Relaxed structures: P63/mmc Ti(0001) on Fm-3m ScS(100)

9 cells of Ti(0001) on 5 of ScS(100), with [1-100] along [001]; the film is strained by +2.6% and −1.3% in the plane and −0.6% along its normal. The learned potential PET-MAD placed the film on the substrate, for up to three pairs of terminations. DFT then relaxed up to 6 Å on each side of the interface, with the rest of the substrate held and the rest of the film rigid, and the same atoms of each slab alone.

The interface (S25Sc25Ti45), relaxed in r2SCAN+rVV10:
95
Lattice="3.6805 3.6805 0 -11.0414 7.3609 0 0 0 35.84" pbc="T T F"
S -1.841 1.835 6.974
S -5.521 5.515 6.974
S -1.84 5.515 6.974
S -9.201 9.196 6.974
S -5.521 9.196 6.974
Sc -3.681 3.675 7.279
Sc 0 3.675 7.279
Sc -7.361 7.355 7.279
Sc -3.681 7.355 7.279
Sc -7.361 11.036 7.279
Sc -1.839 1.836 9.659
S -3.682 3.676 9.741
S -0.001 3.676 9.741
Sc -5.52 5.517 9.659
Sc -1.839 5.517 9.659
S -7.362 7.356 9.741
S -3.682 7.356 9.741
Sc -9.2 9.197 9.659
Sc -5.52 9.197 9.659
S -7.362 11.037 9.741
Sc 0 0 12.285
S -1.84 1.84 12.285
S 1.84 1.84 12.285
Sc -3.68 3.68 12.285
Sc 0 3.68 12.285
S -5.521 5.521 12.285
S -1.84 5.521 12.285
Sc -7.361 7.361 12.285
Sc -3.681 7.361 12.285
S -5.521 9.201 12.285
S 0.013 0.012 14.806
S -3.671 3.686 14.814
S -0.01 3.672 14.815
S -7.354 7.367 14.803
S -3.689 7.353 14.81
Sc -1.854 1.825 15.044
Sc 1.855 1.857 15.007
Sc -5.532 5.505 15.025
Sc -1.83 5.533 15.027
Sc -5.512 9.208 15
Sc 0.014 0.071 17.284
Sc -0.04 3.643 17.311
Sc -3.647 3.703 17.305
Sc -3.701 7.325 17.296
Sc -7.315 7.368 17.273
S -9.106 9.226 17.738
S -5.507 9.249 17.686
S -1.895 1.767 17.792
S -5.587 5.489 17.765
S -1.792 5.586 17.797
Ti 1.986 3.499 19.785
Ti -5.663 3.798 19.779
Ti 0.012 5.473 19.779
Ti -7.673 5.773 19.803
Ti -6.957 8.889 19.803
Ti -9.679 7.947 19.879
Ti -0.833 2.564 20.004
Ti -2.773 4.729 19.953
Ti -4.963 6.701 19.965
Ti -8.02 7.553 22.046
Ti -2.009 1.434 22.141
Ti 0.978 2.261 22.103
Ti -4.005 3.485 22.072
Ti -1.113 4.36 22.131
Ti -6.055 5.485 22.127
Ti -3.174 6.402 22.11
Ti -5.272 8.485 22.088
Ti -7.314 10.498 22.064
Ti -0.774 2.64 24.399
Ti 2.089 3.458 24.399
Ti -5.681 3.867 24.399
Ti -2.818 4.685 24.399
Ti 0.044 5.502 24.399
Ti -7.726 5.911 24.399
Ti -4.863 6.729 24.399
Ti -9.771 7.956 24.399
Ti -6.908 8.774 24.399
Ti -1.933 1.485 26.746
Ti 0.93 2.303 26.746
Ti -3.977 3.53 26.746
Ti -1.115 4.347 26.746
Ti -6.022 5.574 26.746
Ti -3.16 6.392 26.746
Ti -8.067 7.619 26.746
Ti -5.204 8.437 26.746
Ti -7.249 10.482 26.746
Ti -0.754 2.663 28.906
Ti 2.108 3.481 28.906
Ti -5.661 3.889 28.906
Ti -2.799 4.707 28.906
Ti 0.064 5.525 28.906
Ti -7.706 5.934 28.906
Ti -4.844 6.752 28.906
Ti -9.751 7.979 28.906
Ti -6.888 8.797 28.906

The strained slab of P63/mmc Ti(0001) alone (Ti45), relaxed in r2SCAN+rVV10:
45
Lattice="3.6805 3.6805 0 -11.0414 7.3609 0 0 0 22.4" pbc="T T F"
Ti -0.75 2.656 6.717
Ti 2.111 3.472 6.715
Ti -5.659 3.882 6.716
Ti -2.796 4.7 6.715
Ti 0.066 5.518 6.718
Ti -7.704 5.927 6.715
Ti -4.841 6.745 6.72
Ti -9.749 7.971 6.72
Ti -6.886 8.789 6.716
Ti -1.926 1.479 8.859
Ti 0.936 2.299 8.861
Ti -3.97 3.526 8.859
Ti -1.11 4.342 8.861
Ti -6.018 5.568 8.86
Ti -3.152 6.386 8.861
Ti -8.059 7.613 8.861
Ti -5.198 8.434 8.86
Ti -7.245 10.475 8.86
Ti -0.769 2.635 11.2
Ti 2.093 3.452 11.2
Ti -5.677 3.861 11.2
Ti -2.814 4.679 11.2
Ti 0.048 5.497 11.2
Ti -7.721 5.906 11.2
Ti -4.859 6.724 11.2
Ti -9.766 7.951 11.2
Ti -6.904 8.769 11.2
Ti -1.928 1.479 13.547
Ti 0.934 2.297 13.547
Ti -3.973 3.524 13.547
Ti -1.11 4.342 13.547
Ti -6.018 5.569 13.547
Ti -3.155 6.387 13.547
Ti -8.062 7.614 13.547
Ti -5.2 8.431 13.547
Ti -7.245 10.476 13.547
Ti -0.75 2.657 15.707
Ti 2.113 3.475 15.707
Ti -5.657 3.884 15.707
Ti -2.795 4.702 15.707
Ti 0.068 5.52 15.707
Ti -7.702 5.929 15.707
Ti -4.839 6.747 15.707
Ti -9.746 7.974 15.707
Ti -6.884 8.791 15.707
